Relaxed crystal structures

Ca2BiCrO6 (Cmc21), relaxed in r2SCAN:
{"group": "Cmc2_1", "cell": {"a": 8.88, "b": 11.822, "c": 5.537}, "sites": [["Ca", "8b", 0.1956, 0.105, 0], ["Bi", "4a", 0, 0.4089, 0.0161], ["Cr", "4a", 0, 0.1849, 0.452], ["O", "4a", 0, 0.0509, 0.3338], ["O", "4a", 0, 0.1826, 0.7578], ["O", "8b", 0.1519, 0.4951, 0.7539], ["O", "8b", 0.1526, 0.2483, 0.325]]}
